Relaxed crystal structures

NaCaMgAlSi4O12 (C2), relaxed in r2SCAN:
{"group": "C2", "cell": {"a": 9.574, "b": 8.73, "c": 5.257, "beta": 107.16}, "sites": [["Na", "2a", 0, -0.0009, 0], ["Ca", "2b", 0, 0.3978, 0.5], ["Mg", "2a", 0, 0.6111, 0], ["Al", "2b", 0, 0.7972, 0.5], ["Si", "4c", 0.2096, 0.1056, 0.5157], ["Si", "4c", 0.2137, 0.2921, 0.0273], ["O", "4c", 0.1101, 0.7832, 0.8623], ["O", "4c", 0.114, 0.6208, 0.404], ["O", "4c", 0.1363, 0.9407, 0.4443], ["O", "4c", 0.1409, 0.4544, 0.9378], ["O", "4c", 0.1424, 0.2155, 0.2492], ["O", "4c", 0.1534, 0.1876, 0.7503]]}

Ca3ZrSi2O9 (P21/c), relaxed in r2SCAN:
{"group": "P2_1/c", "cell": {"a": 7.374, "b": 10.181, "c": 10.425, "beta": 91.09}, "sites": [["Ca", "4e", 0.1183, 0.1721, 0.0883], ["Ca", "4e", 0.3646, 0.0788, 0.3871], ["Ca", "4e", 0.3732, 0.6955, 0.4003], ["Zr", "4e", 0.1228, 0.5643, 0.1149], ["Si", "4e", 0.1674, 0.6234, 0.6833], ["Si", "4e", 0.4017, 0.1352, 0.809], ["O", "4e", 0.0856, 0.0047, 0.2532], ["O", "4e", 0.095, 0.111, 0.511], ["O", "4e", 0.1063, 0.7363, 0.2436], ["O", "4e", 0.1418, 0.6191, 0.5308], ["O", "4e", 0.3061, 0.5002, 0.2631], ["O", "4e", 0.3425, 0.6083, 0.0154], ["O", "4e", 0.3557, 0.235, 0.2246], ["O", "4e", 0.3792, 0.1679, 0.9585], ["O", "4e", 0.3834, 0.6063, 0.7265]]}

Na2SiTeO6 (R3), relaxed in r2SCAN:
{"group": "R3", "cell": {"a": 4.982, "c": 15.865}, "sites": [["Na", "3a", 0, 0, 0], ["Na", "3a", 0, 0, 0.2841], ["Si", "3a", 0, 0, 0.479], ["Te", "3a", 0, 0, 0.8045], ["O", "9b", 0.0123, 0.6178, 0.2079], ["O", "9b", 0.0243, 0.3948, 0.0757]]}

SiPN3 (Pmn21), relaxed in r2SCAN:
{"group": "Pmn2_1", "cell": {"a": 9.056, "b": 5.263, "c": 4.676}, "sites": [["Si", "4b", 0.1649, 0.9153, 0.28], ["P", "4b", 0.1653, 0.5927, 0.7811], ["N", "4b", 0.2065, 0.8679, 0.6397], ["N", "4b", 0.2237, 0.6197, 0.1206], ["N", "2a", 0, 0.9861, 0.1838], ["N", "2a", 0, 0.5104, 0.7401]]}
